Relaxed surfaces of HfSnCu2 (Fm-3m)

Miller indices refer to the conventional cell with roughly a = 6.4 Å. A slab's termination, or an adsorbate's site, needn't be the most stable one. Unless it was free, the lattice is the bulk crystal's, which may come from another functional.

A (110) slab (8 Cu, 4 Hf and 4 Sn atoms), relaxed in RPBE:
16
Lattice="4.6025 0 0 0 6.5089 0 0 0 21.9037" pbc="T T F"
Sn 0 3.254 7.271
Cu 2.301 1.506 7.422
Cu 2.301 5.003 7.422
Hf 0 0 7.682
Sn 2.301 0 9.825
Cu 0 1.718 9.799
Hf 2.301 3.254 9.774
Cu 0 4.79 9.799
Hf 0 0 12.129
Cu 2.301 1.536 12.105
Sn 0 3.254 12.079
Cu 2.301 4.973 12.105
Hf 2.301 3.254 14.222
Cu 0 1.748 14.482
Cu 0 4.761 14.482
Sn 2.301 0 14.633

A (110) slab with N added as an adsorbate (16 Cu, 8 Hf, 1 N and 8 Sn atoms), relaxed in RPBE with the first 16 atoms held:
33
Lattice="4.6025 6.5089 0 -4.6025 6.5089 0 0 0 21.9037" pbc="T T F"
Sn 0 3.254 6.021
Sn 0 9.763 6.021
Cu -2.301 5.003 6.172
Cu 2.301 5.003 6.172
Cu -2.301 8.015 6.172
Cu 2.301 8.015 6.172
Hf 0 0 6.432
Hf 0 6.509 6.432
Cu 0 1.718 8.549
Hf -2.301 3.254 8.524
Hf 2.301 3.254 8.524
Cu 0 4.79 8.549
Cu 0 8.227 8.549
Cu 0 11.299 8.549
Sn -2.301 6.509 8.575
Sn 2.301 6.509 8.575
Sn 0 3.255 10.738
Hf 0 0.046 10.883
Cu -2.338 4.958 10.891
Cu 2.338 4.958 10.891
Hf 0 6.461 10.888
Cu -2.264 8.06 10.892
Cu 2.264 8.06 10.892
Sn 0 9.763 10.864
Hf -1.863 3.258 13.084
Hf 1.863 3.258 13.084
Cu 0 8.378 13.206
Cu 0 11.154 13.204
Sn -2.3 6.51 13.331
Sn 2.3 6.51 13.331
Cu 0 1.172 13.629
Cu 0 5.34 13.655
N 0 3.255 13.941

A (110) slab (16 Cu, 8 Hf and 8 Sn atoms), relaxed in RPBE with the first 16 atoms held:
32
Lattice="4.6025 6.5089 0 -4.6025 6.5089 0 0 0 21.9037" pbc="T T F"
Sn 0 3.254 6.021
Sn 0 9.763 6.021
Cu -2.301 5.003 6.172
Cu 2.301 5.003 6.172
Cu -2.301 8.015 6.172
Cu 2.301 8.015 6.172
Hf 0 0 6.432
Hf 0 6.509 6.432
Cu 0 1.718 8.549
Hf -2.301 3.254 8.524
Hf 2.301 3.254 8.524
Cu 0 4.79 8.549
Cu 0 8.227 8.549
Cu 0 11.299 8.549
Sn -2.301 6.509 8.575
Sn 2.301 6.509 8.575
Sn 0 3.254 10.826
Sn 0 9.763 10.824
Hf 0 0.003 10.875
Cu -2.304 4.98 10.859
Cu 2.304 4.98 10.859
Hf 0 6.505 10.875
Cu -2.298 8.037 10.859
Cu 2.298 8.037 10.859
Hf -2.301 3.255 12.964
Hf 2.301 3.255 12.964
Cu 0 1.742 13.211
Cu 0 4.765 13.212
Cu 0 8.25 13.206
Cu 0 11.277 13.206
Sn -2.3 6.509 13.384
Sn 2.3 6.509 13.384
